Relaxed point defects in AlZn2SiPSe4 (C2221)

Each is one defect in a periodic cell, named by the atoms that it adds and removes. Nearby atoms may have rearranged, and its site needn't be the most stable one. Unless it was free, the lattice is the bulk crystal's, which may come from another functional.

Se in place of one Si atom (Al8P8Se33Si7Zn16, charge +1, atomic moments summing to 0.6 μB), relaxed in r2SCAN:
72
Lattice="11.0603 0 0 5.5301 0 10.6145 -2.7651 -13.8186 0" pbc="T T T"
Se -1.317 -8.362 0.038
Se 4.24 -8.382 0.03
Se 6.688 -10.931 0.088
Se 1.362 -11.11 0.189
Si 2.765 -12.532 1.324
Se 8.295 -12.538 1.321
Al 2.759 -6.971 1.327
Al 8.289 -6.94 1.324
Zn 0.011 -4.081 1.325
Zn 5.525 -4.065 1.329
Zn 8.246 -1.364 1.266
Zn 2.814 -1.343 1.379
Se 4.162 -11.106 2.46
Se 9.903 -10.906 2.565
Se 1.287 -8.385 2.629
Se 6.839 -8.363 2.609
P 1.461 -13.803 2.667
Se 4.056 -5.485 2.7
Se 9.588 -5.466 2.705
P 9.674 -0.113 2.696
Se 1.419 -2.739 2.847
Se 6.931 -2.717 2.857
Zn 0.044 -12.478 4.018
Zn 5.508 -12.504 3.979
Zn 2.773 -9.783 4.014
Zn 8.329 -9.718 4.026
Al 5.533 -6.888 3.984
Al 11.057 -6.869 3.992
Si 5.528 -1.283 3.986
Si 11.099 -1.324 4.003
Se 4.119 -2.706 5.105
Se 9.657 -2.717 5.105
Se 6.995 -5.447 5.242
Se 12.533 -5.436 5.236
P 9.615 -13.804 5.289
P 6.845 -0.004 5.31
Se 4.239 -8.357 5.373
Se 9.775 -8.316 5.412
Se 6.885 -11.107 5.468
Se 1.385 -11.103 5.56
Si 8.274 -12.539 6.608
Al 2.771 -6.911 6.613
Zn 5.521 -4.057 6.617
Zn 11.067 -4.059 6.645
Zn 8.295 -1.308 6.628
Zn 13.826 -1.298 6.629
Si 2.79 -12.537 6.658
Al 8.278 -6.907 6.651
Se 9.673 -11.101 7.709
Se 4.173 -11.098 7.798
Se 6.82 -8.358 7.894
Se 12.337 -8.318 7.857
P 9.745 -0.007 7.948
P 1.45 -13.808 7.969
Se 4.058 -5.449 8.013
Se 9.577 -5.432 8.033
Se 6.939 -2.724 8.153
Se 12.474 -2.707 8.154
Zn 11.008 -12.495 9.239
Zn 13.782 -9.719 9.24
Zn 5.552 -12.505 9.275
Zn 8.287 -9.781 9.259
Al 5.516 -6.89 9.275
Al 11.053 -6.867 9.276
Si 5.496 -1.33 9.252
Si 11.064 -1.282 9.273
Se 9.658 -2.706 10.411
Se 15.185 -2.749 10.41
P 9.6 -13.812 10.601
Se 6.999 -5.493 10.557
Se 12.523 -5.462 10.559
P 6.91 -0.108 10.558

P in place of one Se atom (Al8P9Se31Si8Zn16, charge -1), relaxed in r2SCAN:
72
Lattice="11.0603 0 0 5.5301 0 10.6145 -2.7651 -13.8186 0" pbc="T T T"
P 4.07 -13.807 0.001
Se -1.298 -8.357 0.047
Se 4.224 -8.365 0.023
P 1.314 -11.087 0.25
Se 6.895 -11.124 0.185
Si 2.687 -12.455 1.243
Si 8.304 -12.545 1.322
Al 2.779 -6.956 1.31
Al 8.296 -6.939 1.314
Zn 0.008 -4.025 1.314
Zn 5.534 -4.024 1.32
Zn 2.77 -1.281 1.322
Zn 8.281 -1.296 1.309
Se 4.172 -11.114 2.447
Se 9.695 -11.103 2.454
P 1.467 -13.806 2.633
Se 1.3 -8.354 2.595
Se 6.832 -8.358 2.591
P 9.747 -0.008 2.642
Se 4.069 -5.465 2.695
Se 9.603 -5.46 2.69
Se 1.414 -2.709 2.846
Se 6.942 -2.712 2.853
Zn 0.007 -12.528 3.961
Zn 5.517 -12.516 3.957
Zn 2.773 -9.801 3.952
Zn 8.289 -9.793 3.98
Al 5.531 -6.887 3.974
Al 11.065 -6.884 3.974
Si 5.528 -1.266 3.958
Si 11.066 -1.277 3.969
Se 4.131 -2.706 5.096
Se 9.658 -2.7 5.101
Se 6.994 -5.465 5.254
Se 12.525 -5.463 5.258
P 6.842 -0.001 5.3
P 12.373 0.001 5.302
Se 4.232 -8.362 5.351
Se 9.766 -8.359 5.356
Se 1.364 -11.115 5.498
Se 6.888 -11.123 5.5
Si 2.777 -12.532 6.636
Si 8.301 -12.539 6.642
Al 8.29 -6.951 6.637
Al 2.771 -6.944 6.628
Zn 5.535 -4.026 6.628
Zn 11.069 -4.019 6.629
Zn 8.298 -1.289 6.637
Zn 13.833 -1.3 6.624
Se 4.186 -11.136 7.78
Se 9.69 -11.092 7.75
Se 6.859 -8.371 7.922
Se 12.367 -8.356 7.904
P 1.456 -13.816 7.953
P 6.979 -13.813 7.963
Se 4.073 -5.466 8.004
Se 9.609 -5.464 7.993
Se 6.943 -2.711 8.158
Se 12.479 -2.707 8.154
Zn 11.037 -12.52 9.266
Zn 13.84 -9.799 9.276
Al 5.544 -6.9 9.271
Al 11.057 -6.889 9.29
Si 5.537 -1.274 9.282
Si 11.075 -1.263 9.279
Zn 5.651 -12.443 9.41
Zn 8.197 -9.94 9.402
Se 9.664 -2.698 10.406
Se 15.187 -2.705 10.404
P 4.081 -13.81 10.596
Se 6.993 -5.47 10.563
Se 12.526 -5.456 10.556

P in place of one Zn atom (Al8P9Se32Si8Zn15, charge +3), relaxed in r2SCAN:
72
Lattice="11.0603 0 0 5.5301 0 10.6145 -2.7651 -13.8186 0" pbc="T T T"
P 4.172 -13.791 0.029
Se -1.265 -8.385 0.066
Se 4.228 -8.351 0.059
Se 1.414 -11.151 0.196
Se 6.872 -11.054 0.163
Si 8.274 -12.482 1.234
Zn 5.513 -4.217 1.197
Al 8.295 -6.992 1.325
Al 2.763 -6.924 1.327
Zn 2.769 -1.298 1.321
P 8.296 -1.209 1.331
Si 2.787 -12.481 1.421
Zn 0.013 -4.196 1.443
Se 9.643 -11.152 2.461
Se 4.184 -11.046 2.489
P 6.892 -13.789 2.626
Se 1.288 -8.352 2.579
Se 6.798 -8.375 2.595
Se 4.069 -5.432 2.715
Se 7.085 -2.616 2.714
P 4.243 -0.002 2.657
Se 9.543 -5.503 2.752
Se 1.387 -2.71 2.833
Zn -0.003 -12.517 3.983
Zn 5.444 -12.453 4.027
Zn 2.747 -9.687 4.014
Zn 8.281 -9.727 3.987
Al 5.531 -6.879 3.986
Al 11.062 -6.911 4.004
Si 11.018 -1.373 3.999
Si 5.557 -1.2 4.018
Se 4.215 -2.738 5.012
Se 9.612 -2.751 5.144
Se 12.54 -5.452 5.231
Se 7.005 -5.432 5.229
P 12.333 -0.025 5.254
P 4.11 -13.816 5.368
Se 9.769 -8.385 5.389
Se 4.245 -8.33 5.393
Se 1.349 -11.1 5.488
Se 6.902 -11.14 5.494
Zn 13.819 -1.343 6.549
Si 8.297 -12.565 6.633
Si 2.763 -12.493 6.629
Al 2.761 -6.91 6.647
Al 8.295 -6.935 6.619
Zn 5.54 -4.086 6.637
Zn 11.057 -4.125 6.635
Zn 8.309 -1.333 6.714
Se 4.183 -11.107 7.768
Se 9.683 -11.137 7.777
Se 6.815 -8.356 7.881
Se 12.351 -8.363 7.87
P 4.188 -0.001 7.897
Se 9.57 -5.461 8.029
Se 4.065 -5.424 8.045
P 9.797 -0.024 8.015
Se 12.513 -2.756 8.121
Se 6.862 -2.733 8.253
Zn 11.14 -12.459 9.235
Si 5.512 -1.199 9.245
Zn 5.536 -12.514 9.28
Zn 8.292 -9.721 9.273
Zn 13.848 -9.712 9.25
Al 5.529 -6.89 9.285
Al 11.053 -6.907 9.263
Si 11.11 -1.375 9.269
Se 9.683 -2.716 10.431
Se 12.583 -5.506 10.505
Se 15.033 -2.609 10.549
P 4.056 -13.816 10.607
Se 6.983 -5.435 10.555

P in place of one Zn atom (Al8P9Se32Si8Zn15, charge +2, atomic moments summing to 0.6 μB), relaxed in r2SCAN:
72
Lattice="11.0603 0 0 5.5301 0 10.6145 -2.7651 -13.8186 0" pbc="T T T"
Se -1.282 -8.366 0.068
Se 4.249 -8.345 0.067
P 6.951 -0.001 0.071
Se 1.426 -11.157 0.195
Se 6.867 -11.063 0.163
Si 8.263 -12.513 1.223
Al 8.293 -6.951 1.325
Al 2.766 -6.932 1.328
Zn 0.006 -4.118 1.34
Zn 5.525 -4.111 1.316
Zn 2.771 -1.292 1.325
P 8.298 -1.349 1.326
Si 2.793 -12.509 1.425
Se 9.633 -11.16 2.446
Se 4.186 -11.058 2.489
Se 1.286 -8.352 2.581
Se 6.805 -8.359 2.586
P 9.642 -0.003 2.582
P 1.452 -13.813 2.677
Se 9.575 -5.462 2.713
Se 4.054 -5.445 2.722
Se 1.394 -2.715 2.816
Se 6.896 -2.655 2.918
Zn -0.018 -12.508 3.987
Zn 5.447 -12.501 4.002
Zn 2.743 -9.711 4.007
Zn 8.275 -9.74 3.971
Al 5.525 -6.882 3.983
Al 11.059 -6.887 3.984
Si 11.024 -1.352 3.955
Si 5.466 -1.235 4.076
Se 4.109 -2.742 5.114
Se 9.63 -2.73 5.113
Se 7 -5.452 5.238
Se 12.53 -5.447 5.239
P 12.321 -0.016 5.255
Se 9.766 -8.373 5.364
Se 4.237 -8.339 5.385
P 6.842 0.001 5.36
Se 1.344 -11.089 5.496
Se 6.891 -11.148 5.478
Si 8.296 -12.554 6.632
Si 2.764 -12.486 6.633
Al 2.758 -6.913 6.64
Al 8.299 -6.941 6.625
Zn 5.539 -4.079 6.639
Zn 11.06 -4.081 6.631
Zn 13.789 -1.307 6.597
Zn 8.337 -1.306 6.668
Se 4.181 -11.088 7.771
Se 9.701 -11.145 7.78
Se 6.83 -8.373 7.891
Se 12.346 -8.338 7.892
P 4.22 0 7.907
Se 9.581 -5.453 8.014
Se 4.068 -5.446 8.04
P 9.804 -0.017 8.01
Se 12.494 -2.732 8.15
Se 6.965 -2.738 8.157
Si 5.599 -1.235 9.19
Zn 5.543 -12.511 9.274
Zn 11.135 -12.5 9.257
Zn 8.322 -9.735 9.286
Zn 13.836 -9.716 9.26
Al 5.537 -6.898 9.284
Al 11.058 -6.869 9.285
Si 11.102 -1.352 9.311
Se 15.229 -2.657 10.348
Se 9.674 -2.718 10.445
Se 7.001 -5.455 10.546
P 4.082 -13.816 10.591
Se 12.548 -5.452 10.555

P in place of one Al atom (Al7P9Se32Si8Zn16, charge +2), relaxed in r2SCAN:
72
Lattice="11.0603 0 0 5.5301 0 10.6145 -2.7651 -13.8186 0" pbc="T T T"
Se 7.089 -5.471 0.023
Se 4.258 -8.37 0.086
Se 1.349 -11.123 0.178
Se 6.863 -11.128 0.237
Se -1.412 -8.257 0.159
Zn 0.023 -3.929 1.248
Si 8.302 -12.561 1.332
Si 2.753 -12.546 1.32
Al 2.762 -6.938 1.322
P 8.296 -6.88 1.324
Zn 2.765 -1.316 1.326
Zn 8.294 -1.286 1.325
Zn 5.505 -3.921 1.411
Se 4.161 -11.117 2.448
Se 9.733 -11.124 2.431
Se 6.949 -8.253 2.492
Se 1.272 -8.37 2.562
Se 9.494 -5.467 2.638
Se 4.067 -5.44 2.683
P 4.217 -0.013 2.651
P 9.753 -0.01 2.662
Se 1.405 -2.742 2.859
Se 6.967 -2.69 2.891
Zn 0.013 -12.537 3.993
Zn 5.524 -12.521 3.973
Zn 8.387 -9.882 4.01
Zn 2.746 -9.808 3.953
Al 11.06 -6.95 4.001
Al 5.526 -6.793 3.988
Si 5.525 -1.268 3.997
Si 11.058 -1.3 3.982
Se 9.655 -2.757 5.088
Se 4.113 -2.707 5.103
Se 12.5 -5.483 5.222
P 4.079 -13.809 5.315
Se 4.284 -8.375 5.285
Se 7.019 -5.452 5.287
P 12.367 -0.014 5.309
Se 9.725 -8.362 5.382
Se 1.36 -11.1 5.509
Se 6.878 -11.096 5.498
Si 2.765 -12.527 6.641
Si 8.292 -12.545 6.63
Al 2.795 -6.961 6.573
Zn 5.527 -3.995 6.633
Zn 11.068 -4.04 6.635
Zn 8.287 -1.323 6.616
Zn 13.828 -1.306 6.644
Al 8.262 -6.954 6.694
Se 4.182 -11.087 7.778
Se 9.693 -11.102 7.752
Se 12.395 -8.372 7.885
P 9.746 -0.026 7.941
P 1.451 -13.808 7.962
Se 6.774 -8.37 7.976
Se 4.032 -5.452 7.978
Se 9.623 -5.478 8.045
Se 6.945 -2.718 8.166
Se 12.474 -2.748 8.176
Zn 5.531 -12.548 9.271
Zn 11.039 -12.521 9.28
Zn 13.736 -9.878 9.273
Zn 8.309 -9.806 9.306
Al 11.06 -6.954 9.26
Al 5.529 -6.791 9.275
Si 5.533 -1.275 9.271
Si 11.064 -1.294 9.278
Se 9.659 -2.737 10.404
Se 15.156 -2.694 10.382
Se 6.987 -5.438 10.579
P 6.844 -0.015 10.611
P 12.361 -0.006 10.609

P in place of one Al atom (Al7P9Se32Si8Zn16, charge +1, atomic moments summing to 0.7 μB), relaxed in r2SCAN:
72
Lattice="11.0603 0 0 5.5301 0 10.6145 -2.7651 -13.8186 0" pbc="T T T"
Se 4.245 -8.362 0.074
Se -1.314 -8.35 0.071
Se 1.36 -11.116 0.191
Se 6.88 -11.121 0.213
Si 8.298 -12.554 1.325
Si 2.763 -12.542 1.33
Al 2.762 -6.935 1.323
P 8.29 -6.92 1.328
Zn 0.022 -3.97 1.293
Zn 2.769 -1.308 1.325
Zn 8.294 -1.295 1.327
Zn 5.515 -3.981 1.364
Se 9.705 -11.117 2.445
Se 4.164 -11.103 2.453
Se 1.279 -8.358 2.573
Se 6.829 -8.363 2.578
Se 4.072 -5.458 2.695
Se 9.569 -5.418 2.698
P 4.215 -0.005 2.654
P 9.751 -0.006 2.658
Se 1.419 -2.721 2.864
Se 6.953 -2.707 2.869
Zn 0.002 -12.523 3.986
Zn 5.522 -12.52 3.974
Zn 2.742 -9.794 3.964
Zn 8.321 -9.833 3.995
Al 5.514 -6.856 3.999
Al 11.066 -6.902 3.989
Si 5.532 -1.277 3.983
Si 11.062 -1.29 3.981
Se 4.122 -2.707 5.105
Se 9.655 -2.731 5.097
Se 12.519 -5.463 5.244
P 4.074 -13.814 5.31
Se 4.243 -8.382 5.335
Se 7.002 -5.465 5.266
P 12.37 -0.007 5.309
Se 9.742 -8.356 5.355
Se 1.357 -11.11 5.511
Se 6.881 -11.115 5.507
Si 2.767 -12.532 6.64
Si 8.298 -12.542 6.638
Al 2.773 -6.953 6.605
Zn 5.53 -4.019 6.633
Zn 11.066 -4.037 6.635
Zn 8.291 -1.307 6.625
Zn 13.825 -1.307 6.639
Al 8.279 -6.95 6.656
Se 4.179 -11.094 7.762
Se 9.703 -11.104 7.754
Se 6.813 -8.377 7.934
Se 12.373 -8.358 7.908
P 1.45 -13.816 7.958
Se 4.047 -5.463 7.995
Se 9.599 -5.463 8.018
P 9.746 -0.009 7.953
Se 6.945 -2.715 8.16
Se 12.472 -2.734 8.174
Zn 5.529 -12.523 9.279
Zn 11.049 -12.521 9.281
Zn 8.309 -9.798 9.299
Zn 13.787 -9.83 9.276
Al 11.047 -6.906 9.274
Al 5.538 -6.847 9.266
Si 5.536 -1.276 9.274
Si 11.062 -1.287 9.28
Se 9.655 -2.72 10.405
Se 15.177 -2.696 10.399
Se 6.982 -5.455 10.572
Se 12.554 -5.432 10.567
P 6.847 -0.008 10.609
P 12.365 -0.003 10.611

P in place of one Si atom (Al8P9Se32Si7Zn16, charge +1), loosely relaxed in r2SCAN:
72
Lattice="11.0603 0 0 5.5301 0 10.6145 -2.7651 -13.8186 0" pbc="T T T"
Se 4.237 -8.357 0.049
P 1.298 -0.005 0.026
Se -1.29 -8.357 0.079
Se 6.919 -11.155 0.244
Se 1.356 -11.092 0.203
P 8.287 -12.587 1.315
Si 2.76 -12.526 1.321
Al 2.764 -6.941 1.328
Al 8.288 -6.921 1.322
Zn 0.011 -4.064 1.326
Zn 5.53 -4.036 1.331
Zn 8.278 -1.309 1.286
Zn 2.787 -1.315 1.353
Se 9.661 -11.174 2.407
Se 4.165 -11.099 2.448
Se 1.283 -8.365 2.588
Se 6.818 -8.352 2.583
P 9.771 -0.008 2.623
P 1.466 -13.816 2.655
Se 4.057 -5.456 2.704
Se 9.591 -5.455 2.709
Se 6.953 -2.694 2.845
Se 1.422 -2.717 2.853
Zn 0.035 -12.533 4.005
Zn 5.526 -12.502 3.957
Zn 2.767 -9.747 3.974
Zn 8.266 -9.745 3.976
Al 5.521 -6.876 3.981
Al 11.061 -6.88 3.974
Si 5.541 -1.282 3.984
Si 11.094 -1.295 3.992
Se 4.137 -2.709 5.108
Se 9.649 -2.693 5.088
P 4.087 -13.808 5.3
P 9.612 -13.807 5.309
Se 9.767 -8.372 5.346
Se 6.996 -5.461 5.252
Se 12.525 -5.466 5.256
Se 4.236 -8.356 5.369
Se 1.366 -11.088 5.502
Se 6.883 -11.108 5.484
Si 2.768 -12.525 6.626
Si 8.288 -12.524 6.631
Al 2.76 -6.943 6.639
Al 8.291 -6.945 6.625
Zn 5.535 -4.05 6.642
Zn 11.063 -4.039 6.625
Zn 8.298 -1.292 6.631
Zn 13.828 -1.309 6.626
Se 4.167 -11.107 7.778
Se 9.694 -11.097 7.764
Se 6.816 -8.359 7.896
Se 12.345 -8.371 7.913
P 1.45 -13.81 7.951
P 6.974 -13.804 7.961
Se 4.061 -5.461 8.016
Se 9.589 -5.459 7.997
Se 6.94 -2.686 8.177
Se 12.457 -2.696 8.156
Zn 5.532 -12.494 9.302
Zn 11.032 -12.534 9.262
Zn 8.285 -9.75 9.282
Zn 13.851 -9.737 9.285
Al 5.528 -6.883 9.286
Al 11.055 -6.871 9.284
Si 5.494 -1.291 9.281
Si 11.044 -1.278 9.283
Se 9.643 -2.706 10.414
Se 15.178 -2.724 10.415
P 9.593 -13.813 10.606
Se 7.002 -5.467 10.553
Se 12.52 -5.447 10.556

Zn in place of one Se atom (Al8P8Se31Si8Zn17, charge +2), relaxed in r2SCAN:
72
Lattice="11.0603 0 0 5.5301 0 10.6145 -2.7651 -13.8186 0" pbc="T T T"
P 3.962 -13.717 0.036
Se -1.219 -8.43 0.011
Se 4.305 -8.377 0.028
P 1.316 -0.059 0.01
Se 6.913 -11.111 0.186
Si 8.288 -12.572 1.273
Zn 0.854 -10.674 1.312
Al 8.334 -6.979 1.295
Al 2.813 -6.935 1.251
Zn 0.003 -4.022 1.303
Zn 5.555 -4.039 1.304
Zn 8.232 -1.233 1.326
Si 2.634 -12.433 1.413
Zn 2.796 -1.344 1.352
Se 9.745 -11.179 2.486
Se 4.202 -11.098 2.462
P 7 -13.81 2.644
Se 1.401 -8.457 2.569
Se 6.841 -8.382 2.553
Se 4.071 -5.481 2.662
Se 9.63 -5.511 2.665
P 4.219 -0.045 2.699
Se 6.959 -2.722 2.836
Se 1.412 -2.737 2.852
Al 5.553 -6.878 3.941
Al 11.062 -6.913 3.949
Zn 5.521 -12.537 3.968
Zn 8.287 -9.694 3.994
Si 5.543 -1.332 3.99
Si 11.059 -1.306 3.964
Zn 0.033 -12.624 4.068
Zn 2.884 -9.837 4.063
Se 4.114 -2.734 5.115
Se 9.643 -2.711 5.102
Se 12.533 -5.488 5.201
Se 7.01 -5.428 5.19
P 6.833 -0.017 5.305
P 12.348 -0.041 5.329
Se 9.8 -8.373 5.358
Se 4.281 -8.337 5.367
Se 1.345 -11.104 5.497
Se 6.913 -11.109 5.458
Si 2.731 -12.561 6.605
Si 8.287 -12.531 6.609
Al 2.78 -6.93 6.604
Al 8.321 -6.874 6.559
Zn 5.541 -4.051 6.616
Zn 11.083 -4.02 6.612
Zn 8.294 -1.308 6.638
Zn 13.822 -1.332 6.652
Se 4.149 -11.085 7.684
Se 9.731 -11.152 7.756
Se 6.809 -8.33 7.789
Se 12.384 -8.364 7.875
P 6.992 -13.792 7.967
Se 4.067 -5.46 8
Se 9.619 -5.456 7.992
P 4.212 -0.015 7.969
Se 6.938 -2.729 8.158
Se 12.457 -2.697 8.193
Zn 8.592 -9.402 8.897
Zn 5.253 -12.723 9.019
Al 5.546 -6.87 9.247
Al 11.127 -6.852 9.244
Zn 11.052 -12.562 9.328
Zn 13.823 -9.789 9.253
Si 5.507 -1.33 9.277
Si 11.043 -1.267 9.315
Se 9.646 -2.723 10.407
Se 15.136 -2.696 10.434
Se 7.005 -5.479 10.535
Se 12.578 -5.472 10.551

Zn in place of one Se atom (Al8P8Se31Si8Zn17, charge -2), relaxed in r2SCAN:
72
Lattice="11.0603 0 0 5.5301 0 10.6145 -2.7651 -13.8186 0" pbc="T T T"
Se -1.295 -8.351 0.018
Se 4.297 -8.292 0.021
P 4.02 -13.785 0.073
Zn 1.193 -11.135 0.148
Se 6.895 -11.111 0.193
Si 8.306 -12.572 1.275
Al 2.812 -6.951 1.3
Al 8.31 -6.94 1.308
Zn 0.003 -4.011 1.326
Zn 5.534 -4.008 1.343
Zn 8.261 -1.29 1.322
Zn 2.777 -1.236 1.324
Si 2.643 -12.468 1.394
Se 9.791 -11.155 2.372
Se 4.229 -11.142 2.539
Se 1.352 -8.394 2.577
Se 6.871 -8.369 2.602
Se 4.073 -5.462 2.708
Se 9.635 -5.491 2.696
P 4.243 -0.065 2.734
P 9.758 -0.005 2.65
Se 1.416 -2.697 2.846
Se 6.936 -2.721 2.883
Zn 8.365 -9.849 3.944
Zn -0.009 -12.584 3.985
Zn 5.529 -12.551 4.019
Zn 2.793 -9.855 3.991
Al 5.551 -6.885 3.966
Al 11.097 -6.923 3.957
Si 5.503 -1.333 4.043
Si 11.055 -1.285 3.983
Se 9.641 -2.713 5.1
Se 12.529 -5.47 5.242
Se 7.005 -5.419 5.204
Se 4.106 -2.77 5.182
Se 9.778 -8.36 5.347
Se 4.234 -8.346 5.344
P 6.813 -0.032 5.346
P 12.338 -0.003 5.332
Se 1.288 -11.118 5.489
Se 6.922 -11.121 5.485
Si 2.7 -12.553 6.63
Al 2.778 -6.936 6.622
Al 8.317 -6.883 6.584
Zn 11.081 -3.995 6.614
Zn 13.8 -1.302 6.645
Si 8.288 -12.525 6.69
Zn 5.541 -4.069 6.66
Zn 8.279 -1.296 6.682
Se 4.112 -11.136 7.695
Se 9.613 -11.085 7.847
Se 6.85 -8.264 7.812
Se 12.373 -8.328 7.91
P 6.924 -13.782 7.993
Se 4.05 -5.462 8.021
Se 9.619 -5.419 7.978
P 4.159 -0.002 7.984
Se 6.901 -2.732 8.195
Se 12.426 -2.668 8.182
Al 5.555 -6.885 9.247
Zn 10.975 -12.516 9.311
Zn 5.434 -12.437 9.342
Zn 13.838 -9.817 9.259
Al 11.088 -6.824 9.282
Si 5.446 -1.323 9.314
Si 11.024 -1.215 9.326
Zn 8.036 -9.686 9.508
Se 15.099 -2.788 10.433
Se 9.646 -2.699 10.433
Se 6.992 -5.472 10.577
Se 12.552 -5.421 10.578
P 6.796 -0.05 10.551

Zn in place of one Se atom (Al8P8Se31Si8Zn17, charge -1, atomic moments summing to 0.5 μB), relaxed in r2SCAN:
72
Lattice="11.0603 0 0 5.5301 0 10.6145 -2.7651 -13.8186 0" pbc="T T T"
Se -1.299 -8.36 0.026
P 4.044 -13.799 0.087
Zn 1.261 -11.138 0.177
Se 6.902 -11.107 0.206
Si 8.316 -12.554 1.297
Al 2.786 -6.969 1.292
Al 8.296 -6.943 1.304
Zn 0.009 -4.02 1.329
Zn 5.528 -4.016 1.342
Zn 2.775 -1.254 1.336
Zn 8.281 -1.297 1.347
Si 2.687 -12.513 1.452
Se 9.797 -11.148 2.393
Se 4.219 -11.13 2.548
Se 1.324 -8.408 2.567
Se 6.845 -8.37 2.59
Se 4.059 -5.479 2.686
Se 9.618 -5.486 2.688
P 9.772 0.001 2.661
P 4.245 -0.085 2.754
Se 1.415 -2.695 2.855
Se 6.942 -2.737 2.885
Zn 8.357 -9.804 3.937
Zn -0.001 -12.583 3.997
Zn 5.536 -12.546 4.018
Zn 2.781 -9.823 4.001
Al 5.536 -6.883 3.964
Al 11.08 -6.918 3.951
Si 11.061 -1.284 3.997
Si 5.521 -1.35 4.054
Se 9.643 -2.701 5.124
Se 12.514 -5.467 5.237
Se 6.996 -5.425 5.205
Se 4.113 -2.773 5.187
Se 9.776 -8.36 5.35
Se 4.216 -8.334 5.348
P 6.824 -0.027 5.347
P 12.354 -0.006 5.34
Se 1.295 -11.116 5.494
Se 6.938 -11.116 5.48
Si 2.703 -12.55 6.622
Al 2.758 -6.926 6.628
Al 8.31 -6.887 6.579
Zn 11.074 -4.011 6.636
Si 8.296 -12.527 6.679
Zn 5.544 -4.074 6.669
Zn 8.295 -1.284 6.693
Zn 13.811 -1.308 6.66
Se 4.1 -11.093 7.672
Se 9.637 -11.081 7.835
Se 6.799 -8.26 7.789
Se 12.353 -8.341 7.9
P 1.411 -13.812 7.991
P 6.95 -13.765 8.014
Se 4.033 -5.449 8.027
Se 9.597 -5.436 7.992
Se 6.929 -2.726 8.189
Se 12.436 -2.676 8.197
Zn 10.995 -12.515 9.333
Zn 5.44 -12.377 9.259
Zn 13.816 -9.793 9.263
Zn 8.029 -9.747 9.302
Al 5.526 -6.874 9.257
Al 11.047 -6.87 9.281
Si 5.501 -1.297 9.301
Si 11.039 -1.228 9.342
Se 9.643 -2.699 10.435
Se 15.152 -2.734 10.435
P 4.076 -13.817 10.567
Se 9.734 -8.364 10.595
Se 6.986 -5.477 10.57
Se 12.513 -5.455 10.568

Zn in place of one P atom (Al8P7Se32Si8Zn17, charge +1), relaxed in r2SCAN:
72
Lattice="11.0603 0 0 5.5301 0 10.6145 -2.7651 -13.8186 0" pbc="T T T"
P 6.857 -0.002 0.002
Se 4.229 -8.359 0.058
Se -1.293 -8.344 0.065
Se 1.344 -11.097 0.245
Se 6.875 -11.093 0.245
Zn -0.064 -4.087 1.241
Si 2.815 -12.517 1.333
Al 2.748 -6.945 1.328
Al 8.282 -6.943 1.344
Zn 5.535 -4.079 1.341
Zn 8.372 -1.259 1.308
Si 8.366 -12.353 1.513
Zn 3.085 -1.45 1.49
Se 4.177 -11.074 2.468
Se 9.718 -10.911 2.642
Se 1.293 -8.359 2.617
Se 6.816 -8.386 2.597
P 1.493 -13.727 2.706
P 6.972 -13.719 2.69
Se 4.047 -5.472 2.708
Se 9.59 -5.457 2.705
Se 1.331 -2.584 2.659
Se 6.946 -2.676 2.81
Zn 5.5 -12.477 4.027
Zn -0.007 -12.44 4.028
Zn 2.753 -9.775 4.006
Al 5.506 -6.924 3.964
Al 11.053 -6.871 3.989
Si 5.55 -1.284 3.987
Si 11.041 -1.214 3.953
Zn 8.247 -9.671 4.124
Se 4.083 -2.715 5.02
Se 9.697 -2.716 5.045
Se 6.994 -5.5 5.181
Se 12.54 -5.445 5.229
P 9.607 -13.803 5.285
P 6.854 -0.013 5.325
Se 4.229 -8.389 5.387
Se 9.783 -8.311 5.435
Se 1.396 -11.112 5.575
Se 6.858 -11.104 5.584
Zn 5.466 -4.139 6.493
Si 8.312 -12.535 6.631
Al 2.746 -6.949 6.623
Al 8.283 -6.898 6.648
Zn 11.068 -4.052 6.612
Zn 8.29 -1.383 6.588
Zn 13.791 -1.332 6.575
Si 2.748 -12.61 6.658
Se 9.7 -11.136 7.806
Se 4.097 -11.233 7.95
Se 12.344 -8.363 7.908
Se 6.814 -8.345 7.892
P 4.198 -0.097 7.918
P 9.785 -0.096 7.909
Se 4.039 -5.466 7.985
Se 9.597 -5.43 8.023
Se 6.948 -2.909 7.973
Se 12.486 -2.737 8.146
Zn 5.85 -12.368 9.122
Si 5.592 -1.463 9.093
Zn 11.125 -12.56 9.3
Zn 8.292 -9.731 9.272
Al 5.511 -6.874 9.271
Al 11.05 -6.877 9.283
Si 11.112 -1.301 9.283
Zn 13.766 -9.722 9.365
Se 9.639 -2.72 10.366
Se 15.163 -2.731 10.355
Se 6.993 -5.47 10.548
Se 12.525 -5.464 10.561
Zn 6.565 0 10.609
